Relaxed surfaces of Cu23Li10Ba3 (P-3m1)

Miller indices refer to the conventional cell with roughly a = 4.8 Å, c = 31.9 Å. A slab's termination, or an adsorbate's site, needn't be the most stable one. Unless it was free, the lattice is the bulk crystal's, which may come from another functional.

A (02-23) slab (15 Ba, 115 Cu and 50 Li atoms), relaxed in r2SCAN+rVV10 with the first 95 atoms held:
180
Lattice="4.8067 0 0 -2.4033 65.0394 0 0 0 28.6432" pbc="T T F"
Li 0 28.57 12.006
Cu 2.403 43.098 12.005
Cu 1.202 2.6 12.139
Cu 3.604 2.6 12.139
Cu 0 6.6 12.063
Cu 0 35.119 12.138
Cu -1.202 39.12 12.062
Cu 1.202 39.12 12.062
Li 0 57.139 12.072
Cu 1.201 31.119 12.214
Cu 3.606 31.119 12.214
Ba 2.403 49.379 12.176
Cu 0 63.639 12.215
Li 2.403 5.149 12.346
Cu 2.403 27.119 12.289
Li 0 41.619 12.28
Cu 2.403 55.66 12.348
Cu -1.202 59.638 12.29
Cu 1.202 59.638 12.29
Cu 1.19 23.145 12.367
Cu 3.616 23.145 12.367
Li 2.403 33.666 12.423
Li 2.403 62.2 12.496
Li 0 25.672 12.573
Ba 0 53.502 12.783
Cu 0 8.795 13.047
Cu 0 37.319 13.122
Cu 2.403 0.799 13.197
Cu 2.403 29.319 13.273
Cu 2.403 57.842 13.348
Ba 2.403 13.135 13.612
Li 2.403 40.965 13.822
Li 0 4.438 13.899
Cu 0 10.978 14.047
Li 0 32.972 13.972
Cu -1.213 43.493 14.028
Cu 1.213 43.493 14.028
Li 0 61.489 14.048
Cu 1.201 6.999 14.105
Cu 3.606 6.999 14.105
Li 2.403 25.019 14.114
Cu 0 39.519 14.106
Cu 2.403 2.999 14.18
Ba 0 17.259 14.219
Cu -1.202 35.519 14.181
Cu 1.202 35.519 14.181
Li 2.403 9.499 14.323
Cu 1.201 27.518 14.333
Cu 3.606 27.518 14.333
Cu 2.403 31.519 14.257
Cu 2.403 60.038 14.332
Cu -1.201 64.038 14.256
Cu 1.201 64.038 14.256
Cu 0 23.54 14.39
Li 2.403 38.068 14.389
Cu -1.19 56.064 14.41
Cu 1.19 56.064 14.41
Li 0 1.546 14.465
Li 0 30.08 14.538
Li 0 58.592 14.615
Ba 2.403 21.382 14.826
Cu 0 41.715 15.09
Cu 2.403 5.199 15.164
Cu 2.403 33.719 15.24
Cu 2.403 62.238 15.316
Cu 0 25.722 15.391
Ba 2.403 46.055 15.654
Li 0 8.845 15.865
Li 0 37.358 15.942
Li 2.403 0.852 16.015
Cu 2.403 7.399 16.148
Cu 1.19 11.373 16.071
Cu 3.616 11.373 16.071
Li 2.403 29.369 16.091
Cu -1.201 39.919 16.148
Cu 1.201 39.919 16.148
Cu 0 43.897 16.09
Cu 1.201 3.399 16.224
Cu 3.606 3.399 16.224
Cu 2.403 35.919 16.223
Li 2.403 57.938 16.157
Cu 1.202 31.918 16.299
Cu 3.604 31.918 16.299
Ba 0 50.178 16.261
Cu 2.403 64.438 16.3
Li 0 5.948 16.432
Cu 0 27.918 16.374
Li 2.403 42.419 16.366
Cu 0 56.46 16.433
Cu -1.201 60.438 16.375
Cu 1.201 60.438 16.375
Cu 1.213 23.944 16.452
Cu 3.594 23.944 16.452
Li 0 34.465 16.508
Li 0 62.999 16.581
Cu 1.173 9.764 7.985
Cu 3.633 9.764 7.985
Cu 2.403 7.981 9.031
Cu 0 28.543 9.378
Ba 0 12.321 9.557
Li 2.403 3.732 9.843
Li 0 40.225 9.755
Li 0 24.3 9.941
Li 2.403 32.256 9.878
Cu 2.403 10.182 9.975
Cu -1.174 42.669 9.999
Cu 1.174 42.669 9.999
Cu 1.218 6.206 10.056
Cu 3.589 6.206 10.056
Li 0 8.667 10.118
Cu 2.403 38.583 10.099
Cu 0 2.153 10.156
Cu 0 30.691 10.217
Cu -1.234 34.78 10.159
Cu 1.234 34.78 10.159
Cu 1.186 26.725 10.283
Cu 3.621 26.725 10.283
Li 2.403 0.704 10.449
Cu 2.403 22.718 10.353
Li 2.403 29.221 10.422
Li 0 37.207 10.354
Ba 2.403 16.52 10.514
Ba 0 20.63 10.824
Cu 2.403 40.874 10.974
Cu 0 4.394 11.067
Cu 0 32.93 11.102
Cu 2.403 24.914 11.253
Cu 0 61.474 11.403
Ba 0 45.226 11.567
Li 2.403 8.039 11.759
Li 2.403 36.542 11.897
Li 0 0.085 12.015
Cu 1.208 10.557 11.98
Cu 3.599 10.557 11.98
Li 2.403 26.502 16.679
Ba 2.403 54.346 16.892
Cu 2.403 9.604 17.185
Cu 2.403 38.104 17.236
Cu 0 1.594 17.33
Cu 0 30.114 17.315
Cu 0 58.679 17.457
Ba 0 13.896 17.599
Ba 2.403 18.006 17.917
Li 0 41.755 17.86
Li 2.403 5.281 18.017
Cu 2.403 11.805 18.081
Li 2.403 33.793 18.142
Cu 2.403 40.337 18.141
Li 2.403 62.342 18.081
Cu 0 3.82 18.224
Cu 1.187 7.791 18.156
Cu 3.62 7.791 18.156
Cu -1.184 36.261 18.24
Cu 1.184 36.261 18.24
Li 0 25.857 18.253
Cu 0 32.288 18.329
Cu -1.171 64.8 18.285
Cu 1.171 64.8 18.285
Cu 1.199 28.373 18.44
Cu 3.608 28.373 18.44
Cu -1.23 56.896 18.442
Cu 1.23 56.896 18.442
Cu 0 60.942 18.354
Li 0 10.216 18.477
Cu 2.403 24.438 18.458
Li 0 38.734 18.469
Li 2.403 2.266 18.586
Li 2.403 30.909 18.569
Li 2.403 59.333 18.68
Ba 0 22.246 18.894
Cu 0 5.968 19.058
Cu 0 34.467 19.29
Cu 2.403 26.633 19.551
Li 0 30.249 20.108
Cu 1.232 32.622 20.304
Cu 3.575 32.622 20.304
Cu 2.403 28.921 20.408
Cu 1.174 24.808 20.472
Cu 3.632 24.808 20.472
Li 0 27.258 20.752

A (10-10) slab (9 Ba, 69 Cu and 30 Li atoms), relaxed in r2SCAN+rVV10 with the first 36 atoms held:
108
Lattice="4.8067 0 0 0 31.9146 0 0 0 27.6016" pbc="T T F"
Cu 0 0 12.063
Li 0 4.432 12.063
Cu 2.403 5.911 12.064
Li 0 7.384 12.063
Ba 0 15.957 12.063
Li 0 24.53 12.063
Cu 2.403 26.004 12.063
Li 0 27.483 12.063
Cu 1.19 9.826 12.751
Cu 3.616 9.826 12.751
Cu 1.201 29.944 12.757
Cu 3.606 29.944 12.757
Cu 0 22.089 13.438
Li 2.403 0.489 13.451
Cu 0 1.97 13.45
Li 2.403 3.437 13.451
Cu 2.403 7.876 13.451
Ba 2.403 19.887 13.451
Li 2.403 23.593 13.451
Cu 2.403 27.974 13.451
Cu 1.202 5.911 14.144
Cu 3.604 5.911 14.144
Cu 1.201 26.004 14.145
Cu 3.606 26.004 14.145
Cu 0 3.94 14.838
Li 0 8.322 14.838
Ba 0 12.027 14.838
Cu 0 24.038 14.838
Li 0 28.478 14.838
Cu 2.403 29.944 14.839
Li 0 31.426 14.838
Cu 2.403 9.826 14.852
Cu 1.202 1.97 15.533
Cu 3.604 1.97 15.533
Cu 1.213 22.089 15.539
Cu 3.594 22.089 15.539
Cu 0 5.821 7.918
Li 2.403 7.434 7.911
Li 2.403 24.532 7.938
Cu 0 25.977 7.91
Li 2.403 27.606 7.903
Li 2.403 4.361 7.953
Cu 2.403 0.017 8.064
Ba 2.403 15.891 8.329
Cu 1.227 9.801 8.639
Cu 3.579 9.801 8.639
Cu 1.217 29.969 8.631
Cu 3.59 29.969 8.631
Li 0 0.465 9.226
Cu 0 7.841 9.238
Cu 0 27.991 9.233
Cu 2.403 1.958 9.313
Ba 0 19.969 9.312
Cu 2.403 22.13 9.305
Li 0 23.647 9.349
Li 0 3.451 9.389
Cu 1.205 5.889 9.948
Cu 3.602 5.889 9.948
Cu 1.205 26.034 9.951
Cu 3.601 26.034 9.951
Li 2.403 8.315 10.628
Cu 2.403 24.066 10.649
Cu 2.403 3.936 10.659
Cu 0 9.766 10.693
Ba 2.403 11.996 10.704
Li 2.403 28.462 10.66
Cu 0 29.931 10.683
Li 2.403 31.416 10.652
Cu 1.198 1.974 11.373
Cu 3.609 1.974 11.373
Cu 1.191 22.115 11.383
Cu 3.616 22.115 11.383
Ba 2.403 15.912 15.978
Cu 0 5.895 16.23
Li 2.403 24.549 16.242
Cu 0 26.056 16.221
Li 2.403 27.511 16.238
Cu 2.403 31.907 16.189
Li 2.403 4.395 16.256
Li 2.403 7.326 16.278
Cu 1.216 9.688 16.915
Cu 3.591 9.688 16.915
Cu 1.212 29.958 16.95
Cu 3.595 29.958 16.95
Li 0 0.504 17.569
Cu 2.403 1.902 17.606
Ba 0 19.938 17.604
Cu 2.403 22.111 17.586
Li 0 3.405 17.714
Cu 0 7.772 17.74
Li 0 23.629 17.722
Cu 0 28.023 17.692
Cu 1.218 5.774 18.288
Cu 3.588 5.774 18.288
Cu 1.217 26.03 18.266
Cu 3.59 26.03 18.266
Ba 2.403 11.907 18.813
Cu 2.403 24.098 18.926
Cu 2.403 3.829 18.996
Cu 0 9.814 18.966
Li 2.403 28.392 19.009
Cu 0 30.113 18.981
Li 2.403 31.466 18.954
Li 2.403 8.115 19.113
Cu 1.172 1.823 19.615
Cu 3.635 1.823 19.615
Cu 1.172 22.158 19.621
Cu 3.634 22.158 19.621

A (11-20) slab (15 Ba, 115 Cu and 50 Li atoms), relaxed in r2SCAN+rVV10:
180
Lattice="8.3254 0 0 0 31.9146 0 0 0 27.8395" pbc="T T F"
Cu 0.706 2.103 7.964
Cu 1.999 5.688 7.963
Cu 3.391 9.813 7.987
Cu 4.935 22.102 7.987
Cu 6.326 26.227 7.963
Cu 7.62 29.812 7.964
Cu 0 0 9.011
Cu 2.699 7.769 9.044
Cu 5.627 24.145 9.044
Li 2.673 0.444 9.134
Cu 6.93 1.978 9.148
Li 2.788 3.42 9.132
Li 8.251 4.367 9.141
Li 0.028 7.352 9.149
Li 5.367 8.193 9.102
Li 2.958 23.722 9.102
Li 8.297 24.563 9.149
Li 0.074 27.547 9.141
Li 5.537 28.494 9.132
Cu 1.395 29.936 9.148
Li 5.652 31.471 9.134
Cu 5.527 3.903 9.204
Cu 4.097 5.803 9.157
Cu 1.29 9.741 9.168
Ba 5.63 11.851 9.187
Ba 2.696 20.064 9.187
Cu 7.036 22.173 9.168
Cu 4.228 26.112 9.157
Cu 2.798 28.012 9.204
Ba 0 15.957 9.517
Cu 0.696 1.924 10.294
Cu 4.853 1.937 10.283
Cu 2.007 5.85 10.297
Cu 6.18 5.877 10.285
Cu 3.416 9.69 10.323
Cu 7.589 9.729 10.307
Cu 0.737 22.186 10.307
Cu 4.91 22.224 10.323
Cu 2.146 26.037 10.285
Cu 6.318 26.065 10.297
Cu 3.472 29.978 10.283
Cu 7.629 29.99 10.294
Cu 4.163 0 11.459
Li 6.953 0.487 11.498
Cu 2.774 1.957 11.484
Li 6.905 3.398 11.508
Cu 1.344 3.901 11.518
Li 4.125 4.406 11.517
Cu 8.255 5.859 11.496
Li 4.081 7.316 11.495
Cu 6.86 7.811 11.481
Li 1.35 8.264 11.487
Cu 5.48 9.759 11.507
Cu 2.845 22.155 11.507
Li 6.976 23.651 11.487
Cu 1.465 24.104 11.481
Li 4.244 24.599 11.495
Cu 0.07 26.055 11.496
Li 4.2 27.508 11.517
Cu 6.982 28.013 11.518
Li 1.421 28.516 11.508
Cu 5.551 29.957 11.484
Li 1.372 31.427 11.498
Ba 1.336 11.943 11.566
Ba 6.989 19.972 11.566
Ba 4.163 15.957 11.661
Cu 0.687 1.949 12.715
Cu 4.831 1.935 12.718
Cu 2.015 5.866 12.717
Cu 6.195 5.867 12.72
Cu 3.432 9.77 12.711
Cu 7.563 9.761 12.734
Cu 4.893 22.145 12.711
Cu 0.763 22.153 12.734
Cu 2.131 26.047 12.72
Cu 6.311 26.049 12.717
Cu 3.494 29.979 12.718
Cu 7.638 29.965 12.715
Cu 0 0 13.92
Li 2.767 0.488 13.92
Cu 6.921 1.955 13.92
Li 2.741 3.411 13.92
Cu 5.505 3.902 13.92
Li 8.279 4.398 13.92
Cu 4.11 5.869 13.92
Li 8.281 7.345 13.92
Cu 2.716 7.821 13.92
Li 5.491 8.267 13.92
Cu 1.308 9.747 13.92
Ba 5.516 12.001 13.92
Ba 0 15.957 13.92
Ba 2.81 19.914 13.92
Cu 7.018 22.168 13.92
Li 2.834 23.647 13.92
Cu 5.609 24.093 13.92
Li 0.045 24.569 13.92
Cu 4.216 26.045 13.92
Li 0.046 27.516 13.92
Cu 2.82 28.013 13.92
Li 5.584 28.503 13.92
Cu 1.405 29.96 13.92
Li 5.559 31.427 13.92
Cu 0.687 1.949 15.124
Cu 4.831 1.935 15.122
Cu 2.015 5.866 15.123
Cu 6.195 5.867 15.119
Cu 3.432 9.77 15.129
Cu 7.563 9.761 15.106
Cu 4.893 22.145 15.129
Cu 0.763 22.153 15.106
Cu 2.131 26.047 15.119
Cu 6.311 26.049 15.123
Cu 3.494 29.979 15.122
Cu 7.638 29.965 15.124
Ba 4.163 15.957 16.179
Li 6.953 0.487 16.341
Li 6.905 3.398 16.331
Cu 1.344 3.901 16.321
Li 4.125 4.406 16.322
Cu 8.255 5.859 16.344
Li 4.081 7.316 16.345
Cu 5.48 9.759 16.333
Ba 1.336 11.943 16.274
Ba 6.989 19.972 16.274
Cu 2.845 22.155 16.333
Li 4.244 24.599 16.345
Cu 0.07 26.055 16.344
Li 4.2 27.508 16.322
Cu 6.982 28.013 16.321
Li 1.421 28.516 16.331
Li 1.372 31.427 16.341
Cu 4.163 0 16.381
Cu 2.774 1.957 16.356
Cu 6.86 7.811 16.359
Li 1.35 8.264 16.352
Li 6.976 23.651 16.352
Cu 1.465 24.104 16.359
Cu 5.551 29.957 16.356
Cu 0.696 1.924 17.546
Cu 2.007 5.85 17.542
Cu 3.416 9.69 17.517
Cu 7.589 9.729 17.533
Cu 0.737 22.186 17.533
Cu 4.91 22.224 17.517
Cu 6.318 26.065 17.542
Cu 7.629 29.99 17.546
Cu 4.853 1.937 17.557
Cu 6.18 5.877 17.555
Cu 2.146 26.037 17.555
Cu 3.472 29.978 17.557
Ba 0 15.957 18.323
Cu 5.527 3.903 18.635
Cu 2.798 28.012 18.635
Li 2.673 0.444 18.706
Cu 6.93 1.978 18.691
Li 2.788 3.42 18.707
Li 8.251 4.367 18.699
Cu 4.097 5.803 18.683
Li 0.028 7.352 18.69
Li 5.367 8.193 18.737
Cu 1.29 9.741 18.672
Ba 5.63 11.851 18.652
Ba 2.696 20.064 18.652
Cu 7.036 22.173 18.672
Li 2.958 23.722 18.737
Li 8.297 24.563 18.69
Cu 4.228 26.112 18.683
Li 0.074 27.547 18.699
Li 5.537 28.494 18.707
Cu 1.395 29.936 18.691
Li 5.652 31.471 18.706
Cu 0 0 18.829
Cu 2.699 7.769 18.796
Cu 5.627 24.145 18.796
Cu 0.706 2.103 19.876
Cu 1.999 5.688 19.877
Cu 3.391 9.813 19.852
Cu 4.935 22.102 19.852
Cu 6.326 26.227 19.877
Cu 7.62 29.812 19.876

A (11-23) slab (15 Ba, 115 Cu and 50 Li atoms), relaxed in r2SCAN+rVV10 with the first 117 atoms held:
180
Lattice="8.3254 0 0 4.1627 32.7189 0 0 0 31.874" pbc="T T F"
Cu 5.55 1.725 12.117
Li 8.325 2.205 12.225
Cu 3.476 7.733 12.23
Cu 4.163 24.306 12.29
Ba 4.163 13.976 12.421
Cu 4.162 3.647 12.551
Cu 4.85 20.219 12.611
Cu 9.013 20.224 12.589
Li 8.325 25.748 12.616
Cu 11.101 26.227 12.724
Li 5.55 26.719 12.835
Li 8.325 5.084 12.876
Cu 4.856 32.258 12.854
Cu 9.019 32.257 12.855
Cu 2.775 5.564 12.984
Li 5.55 5.999 13.082
Cu 9.712 28.149 13.159
Ba 6.938 17.81 13.287
Cu 1.374 7.466 13.414
Cu 6.244 24.041 13.462
Cu 10.406 24.041 13.463
Li 5.55 29.594 13.485
Cu 8.325 30.071 13.593
Cu 2.082 3.382 13.723
Cu 6.244 3.382 13.724
Li 11.101 30.548 13.701
Cu 2.788 19.957 13.772
Ba 5.55 9.613 13.899
Cu 6.938 31.993 14.027
Li 6.938 21.424 14.103
Cu 9.713 21.859 14.201
Li 4.163 22.338 14.31
Cu 7.632 27.884 14.33
Cu 11.795 27.884 14.331
Li 6.938 0.704 14.35
Cu 1.388 1.195 14.461
Li 4.163 1.675 14.569
Cu 3.476 7.198 14.597
Cu 7.638 7.203 14.575
Cu 8.326 23.776 14.635
Ba 8.325 13.447 14.765
Cu 8.325 3.117 14.895
Cu 4.85 19.695 14.933
Cu 9.013 19.69 14.955
Li 4.163 25.218 14.96
Cu 6.938 25.698 15.069
Li 4.163 4.555 15.22
Li 9.713 26.189 15.18
Cu 4.856 31.728 15.2
Cu 9.019 31.728 15.199
Cu 6.938 5.035 15.328
Li 1.388 5.469 15.427
Cu 5.55 27.619 15.503
Ba 2.775 17.28 15.631
Cu 5.537 6.936 15.758
Cu 6.244 23.511 15.807
Cu 10.406 23.511 15.806
Li 9.713 29.064 15.829
Cu 4.163 29.541 15.937
Li 6.938 30.018 16.045
Cu 2.082 2.852 16.068
Cu 6.244 2.853 16.067
Cu 6.951 19.427 16.116
Ba 1.388 9.083 16.243
Li 2.775 20.894 16.447
Cu 11.101 31.463 16.371
Cu 5.55 21.329 16.546
Li 2.775 0.174 16.694
Li 8.325 21.809 16.654
Cu 7.632 27.354 16.675
Cu 11.795 27.355 16.674
Cu 5.55 0.666 16.805
Li 8.325 1.145 16.914
Cu 3.476 6.674 16.919
Cu 7.638 6.669 16.941
Cu 4.163 23.246 16.979
Ba 4.163 12.917 17.109
Cu 4.162 2.588 17.239
Cu 4.85 19.16 17.299
Cu 9.013 19.165 17.277
Li 8.325 24.689 17.305
Cu 11.101 25.168 17.413
Li 5.55 25.66 17.524
Cu 4.856 31.198 17.543
Cu 9.019 31.198 17.544
Li 8.325 4.025 17.564
Cu 2.775 4.505 17.673
Li 5.55 4.94 17.771
Cu 9.712 27.09 17.847
Ba 6.938 16.751 17.975
Cu 1.374 6.406 18.102
Cu 6.244 22.982 18.15
Cu 10.406 22.981 18.151
Li 5.55 28.535 18.174
Cu 8.325 29.012 18.281
Cu 2.082 2.323 18.411
Cu 6.244 2.323 18.412
Li 11.101 29.489 18.389
Cu 2.788 18.898 18.46
Ba 5.55 8.554 18.587
Cu 6.938 30.933 18.715
Li 6.938 20.365 18.792
Cu 9.713 20.799 18.89
Li 4.163 21.279 18.998
Cu 3.469 26.825 19.02
Cu 7.632 26.825 19.019
Li 11.101 32.364 19.039
Cu 1.388 0.136 19.15
Li 4.163 0.616 19.258
Cu 3.476 6.139 19.285
Cu 7.638 6.144 19.263
Cu 8.326 22.717 19.323
Ba 8.325 12.387 19.453
Cu 8.325 2.058 19.584
Cu 9.013 18.631 19.644
Li 4.163 24.159 19.649
Cu 6.938 24.639 19.757
Cu 9.008 21.21 8.002
Ba 6.771 18.952 8.712
Cu 2.791 21 9.173
Li 7.028 22.534 9.44
Cu 9.678 22.915 9.58
Li 4.055 23.307 9.731
Cu 8.328 24.84 10.062
Cu 8.992 20.727 10.276
Cu 4.83 20.772 10.267
Ba 8.219 14.45 10.448
Li 4.247 26.311 10.413
Cu 6.935 26.743 10.519
Li 9.626 27.167 10.603
Cu 5.546 28.658 10.939
Ba 2.747 18.307 11.007
Cu 6.227 24.576 11.099
Cu 10.418 24.577 11.104
Li 9.796 30.17 11.278
Cu 6.938 20.491 11.429
Cu 4.152 30.571 11.378
Li 6.845 31.001 11.469
Li 11.078 21.931 11.757
Cu 5.569 22.407 11.829
Cu 11.106 32.515 11.789
Li 8.333 22.87 11.96
Cu 7.652 28.443 11.976
Cu 11.77 28.403 11.964
Li 2.886 1.267 12.157
Li 4.144 3.445 19.92
Li 9.666 25.094 19.856
Cu 9.021 30.637 19.891
Cu 4.857 30.658 19.897
Cu 6.906 3.945 20.028
Li 1.407 4.372 20.138
Cu 5.545 26.541 20.208
Cu 6.164 22.461 20.435
Cu 10.485 22.514 20.444
Cu 5.546 5.862 20.455
Li 9.753 28.018 20.526
Cu 4.17 28.465 20.649
Li 6.898 28.908 20.73
Cu 2.085 1.737 20.772
Cu 6.24 1.758 20.782
Ba 1.432 7.957 20.878
Cu 11.105 30.374 21.084
Cu 3.37 26.241 21.278
Cu 7.723 26.362 21.306
Li 6.977 31.822 21.376
Cu 9.704 32.276 21.483
Li 8.291 0.03 21.578
Cu 3.493 5.516 21.595
Cu 7.666 5.544 21.599
Cu 4.152 1.447 21.976
Cu 8.925 30.055 22.151
Cu 4.955 30.205 22.185
Li 8.36 2.931 22.263
Cu 2.746 3.36 22.398
Li 5.46 3.718 22.474
Cu 1.355 5.312 22.722
Cu 1.969 1.126 23.028
Cu 6.344 1.196 23.054
Ba 5.779 7.207 23.259
Cu 3.466 5.103 23.888

A (11-21) slab (15 Ba, 115 Cu and 50 Li atoms), relaxed in r2SCAN+rVV10 with the first 77 atoms held:
180
Lattice="8.3254 0 0 4.1627 32.005 0 0 0 29.2812" pbc="T T F"
Cu 9.712 29.499 12.096
Li 5.55 30.976 12.207
Cu 8.325 31.464 12.244
Li 11.101 31.951 12.281
Cu 2.776 1.423 12.392
Li 6.938 2.885 12.502
Cu 1.388 3.388 12.54
Li 4.163 3.878 12.577
Cu 8.325 5.352 12.688
Cu 4.85 21.575 12.716
Cu 9.013 21.576 12.693
Li 4.163 6.822 12.799
Cu 6.938 7.313 12.836
Li 1.388 7.757 12.869
Cu 5.537 9.257 12.982
Cu 6.244 25.479 12.998
Cu 10.406 25.479 12.999
Ba 9.713 11.452 13.147
Cu 7.632 29.409 13.294
Cu 11.795 29.409 13.295
Ba 4.163 15.371 13.442
Cu 0.693 1.333 13.591
Cu 4.856 1.333 13.59
Ba 6.938 19.29 13.737
Cu 2.082 5.262 13.887
Cu 6.244 5.262 13.886
Cu 11.114 21.485 13.903
Li 6.938 22.985 14.016
Cu 9.713 23.429 14.049
Li 4.163 23.92 14.086
Cu 3.476 9.167 14.169
Cu 7.638 9.165 14.192
Cu 8.326 25.389 14.197
Li 4.163 26.864 14.308
Cu 6.938 27.354 14.345
Li 9.713 27.856 14.383
Cu 5.55 29.318 14.493
Li 9.713 30.795 14.604
Cu 4.163 31.283 14.641
Li 6.938 31.771 14.677
Cu 6.938 1.243 14.789
Li 2.775 2.705 14.899
Cu 5.55 3.207 14.937
Li 8.325 3.698 14.973
Cu 4.162 5.172 15.084
Cu 4.85 21.396 15.09
Cu 9.013 21.394 15.112
Li 8.325 6.642 15.195
Cu 2.775 7.132 15.232
Li 5.55 7.577 15.266
Cu 1.374 9.076 15.378
Cu 6.244 25.299 15.396
Cu 10.406 25.299 15.395
Ba 5.55 11.271 15.544
Cu 7.632 29.228 15.691
Cu 11.795 29.228 15.69
Ba 8.325 15.19 15.839
Cu 0.693 1.153 15.986
Cu 4.856 1.153 15.987
Ba 2.775 19.109 16.134
Cu 2.082 5.082 16.282
Cu 6.244 5.082 16.283
Cu 6.951 21.305 16.299
Li 11.101 22.804 16.412
Cu 5.55 23.248 16.446
Li 8.325 23.739 16.483
Cu 3.476 8.985 16.588
Cu 7.638 8.987 16.565
Cu 4.163 25.209 16.593
Li 8.325 26.683 16.704
Cu 11.101 27.173 16.741
Li 5.55 27.676 16.779
Cu 9.712 29.138 16.889
Li 5.55 30.615 17
Cu 8.325 31.103 17.037
Li 11.101 31.59 17.074
Cu 2.776 1.062 17.185
Cu 9.03 21.9 7.995
Cu 10.436 26.002 8.277
Cu 11.781 29.663 8.562
Cu 0.707 1.797 8.874
Ba 6.777 19.815 9.028
Cu 2.064 5.468 9.143
Cu 11.135 21.889 9.178
Li 7.06 23.448 9.226
Cu 9.724 23.861 9.21
Li 4.075 24.271 9.337
Cu 3.443 9.548 9.467
Cu 8.34 25.826 9.464
Li 4.201 27.27 9.545
Li 9.681 28.215 9.613
Cu 6.936 27.732 9.685
Cu 5.552 29.665 9.761
Cu 4.162 31.651 9.797
Li 2.676 0.083 9.934
Li 9.812 31.198 9.867
Cu 6.936 1.618 10.061
Li 2.816 3.074 10.125
Li 8.294 4.021 10.206
Cu 5.561 3.547 10.287
Cu 4.838 21.81 10.307
Cu 9.007 21.84 10.325
Cu 4.159 5.466 10.35
Cu 2.766 7.441 10.393
Li 8.416 7.013 10.459
Li 5.431 7.854 10.472
Cu 1.345 9.394 10.639
Cu 6.253 25.666 10.578
Cu 10.43 25.694 10.592
Ba 5.696 11.482 10.773
Cu 7.638 29.627 10.884
Cu 11.779 29.614 10.894
Cu 0.71 1.496 11.186
Cu 4.851 1.484 11.175
Ba 8.303 15.559 11.37
Ba 2.751 19.509 11.379
Cu 2.066 5.424 11.479
Cu 6.248 5.465 11.474
Cu 6.946 21.693 11.507
Li 11.08 23.183 11.598
Cu 5.566 23.635 11.623
Li 8.348 24.129 11.674
Cu 3.474 9.274 11.789
Cu 7.643 9.302 11.772
Cu 4.178 25.583 11.788
Li 8.328 27.041 11.92
Cu 11.11 27.542 11.963
Li 5.552 28.051 11.989
Li 6.936 2.512 17.292
Cu 1.376 3.021 17.318
Li 4.161 3.522 17.361
Cu 8.31 4.981 17.494
Cu 4.841 21.264 17.504
Cu 9.014 21.295 17.491
Li 4.139 6.436 17.608
Cu 6.919 6.93 17.658
Li 1.409 7.385 17.684
Cu 5.542 8.875 17.778
Cu 6.241 25.095 17.808
Cu 10.422 25.132 17.803
Ba 9.715 11.078 17.899
Ba 4.325 14.993 17.964
Cu 7.637 29.077 18.106
Cu 11.778 29.066 18.095
Cu 0.709 0.949 18.387
Cu 4.85 0.936 18.397
Ba 6.778 19.062 18.494
Cu 2.82 21.172 18.641
Cu 2.057 4.872 18.689
Cu 6.235 4.901 18.705
Li 7.061 22.702 18.81
Li 4.07 23.55 18.821
Cu 9.717 23.115 18.9
Cu 8.328 25.094 18.932
Cu 3.481 8.731 18.957
Cu 7.651 8.75 18.975
Cu 6.927 27.014 18.993
Li 4.194 26.54 19.075
Li 9.673 27.487 19.156
Cu 5.551 28.943 19.22
Li 9.812 30.479 19.346
Li 6.839 31.369 19.414
Cu 6.935 0.898 19.52
Cu 4.164 30.916 19.483
Cu 5.551 2.833 19.594
Li 2.808 2.351 19.668
Li 8.286 3.295 19.736
Cu 4.148 4.741 19.816
Cu 9.058 20.982 19.812
Li 8.413 6.293 19.943
Cu 2.763 6.708 20.07
Li 5.426 7.13 20.053
Cu 1.353 8.681 20.108
Cu 10.423 25.093 20.138
Ba 8.497 15.017 20.152
Ba 5.729 10.794 20.26
Cu 11.781 28.765 20.407
Cu 0.706 0.9 20.719
Cu 2.053 4.567 21.004
Cu 3.456 8.664 21.289
